Relaxed surfaces of Zr5BN4 (I4/m)

Miller indices refer to the conventional cell with roughly a = 7.4 Å, c = 4.7 Å. A slab's termination, or an adsorbate's site, needn't be the most stable one. Unless it was free, the lattice is the bulk crystal's, which may come from another functional.

A (001) slab with O added as an adsorbate (B4N16OZr20), relaxed in RPBE with the first 20 atoms held:
41
Lattice="7.4077 0 0 0 7.4077 0 0 0 21.9923" pbc="T T F"
B 3.704 3.704 6.119
Zr 0 0 6.343
N 5.195 0.743 6.272
N 0.743 2.213 6.272
N 6.664 5.195 6.272
N 2.213 6.664 6.272
Zr 2.945 1.452 6.369
Zr 5.956 2.945 6.369
Zr 1.452 4.463 6.369
Zr 4.463 5.956 6.369
N 2.961 1.483 8.499
N 5.925 2.961 8.499
N 1.483 4.447 8.499
N 4.447 5.925 8.499
B 0 0 8.566
Zr 5.18 0.749 8.635
Zr 0.749 2.228 8.635
Zr 3.704 3.704 8.564
Zr 6.659 5.18 8.635
Zr 2.228 6.659 8.635
Zr 5.941 2.975 10.848
Zr 2.954 1.477 10.85
B 3.704 3.704 10.914
Zr 1.474 4.453 10.862
Zr 4.442 5.932 10.858
Zr 0.014 7.372 10.931
N 5.194 0.745 10.979
N 0.742 2.206 10.978
N 6.651 5.186 10.995
N 2.233 6.665 10.998
Zr 5.105 0.813 13.098
Zr 0.765 2.3 13.099
Zr 3.692 3.704 13.133
N 2.948 1.493 13.243
N 5.923 3.016 13.194
N 1.532 4.394 13.156
Zr 6.634 5.167 13.177
N 4.414 5.951 13.217
Zr 2.252 6.628 13.185
B 7.355 0.071 13.634
O 0.454 6.471 14.5

A (310) slab with O added as an adsorbate (B8N32OZr40), relaxed in RPBE with the first 40 atoms held:
81
Lattice="9.3231 0 0 2.3308 11.7127 0 0 0 22.0567" pbc="T T F"
B 2.331 2.332 6.143
B 6.992 2.332 6.143
Zr 4.661 2.313 6.35
Zr 9.323 2.313 6.35
N 4.661 4.766 6.282
N 9.323 4.766 6.282
N 2.331 7.055 6.279
N 6.992 7.055 6.279
N 4.661 9.329 6.253
N 9.323 9.329 6.253
N 2.331 11.683 6.323
N 6.992 11.683 6.323
Zr 2.331 4.73 6.374
Zr 6.992 4.73 6.374
Zr 4.662 7.05 6.434
Zr 9.323 7.05 6.434
Zr 2.331 9.382 6.361
Zr 6.992 9.382 6.361
Zr 4.661 11.653 6.42
Zr 9.323 11.653 6.42
N 4.661 2.345 8.519
N 9.323 2.345 8.519
N 2.331 4.675 8.509
N 6.992 4.675 8.509
N 2.331 0.026 8.573
N 6.992 0.026 8.573
Zr 2.331 2.344 8.634
Zr 6.992 2.344 8.634
Zr 4.661 4.667 8.593
Zr 9.323 4.667 8.593
N 4.662 7.007 8.55
N 9.323 7.007 8.55
B 2.331 9.369 8.59
B 6.992 9.369 8.59
Zr 4.661 0.007 8.665
Zr 9.323 0.007 8.665
Zr 2.331 7.027 8.68
Zr 6.992 7.027 8.68
Zr 4.662 9.383 8.687
Zr 9.323 9.383 8.687
Zr 4.648 2.328 10.891
Zr 9.324 2.327 10.885
Zr 2.331 4.675 10.872
Zr 6.992 4.671 10.861
Zr 4.668 7.04 10.881
Zr 9.327 7.03 10.864
Zr 4.677 11.693 10.898
Zr 9.306 11.706 10.928
N 4.668 0.004 11.05
N 2.324 2.31 10.979
N 6.982 2.316 10.974
B 4.659 4.685 10.969
B 9.322 4.683 10.962
N 2.337 7.047 11.019
N 7.002 7.043 11.005
Zr 2.352 9.386 10.967
Zr 6.977 9.393 10.98
N 9.327 9.376 11.05
N 2.331 11.709 11.029
N 4.661 9.37 11.068
Zr 2.278 2.435 13.144
Zr 6.986 2.405 13.13
Zr 2.33 7.005 13.128
Zr 7.037 6.99 13.112
Zr 9.282 0.047 13.185
N 4.659 2.377 13.237
N 9.309 2.377 13.217
Zr 4.66 4.663 13.197
Zr 9.31 4.676 13.19
N 7.041 9.205 13.209
Zr 9.343 9.317 13.178
Zr 4.664 0.07 13.255
N 2.341 4.713 13.309
N 6.985 4.71 13.3
N 4.65 7.046 13.271
N 9.325 6.996 13.286
N 2.349 9.29 13.295
Zr 4.682 9.3 13.257
B 6.966 0.01 13.416
B 2.287 0.086 13.813
O 5.388 10.923 14.598
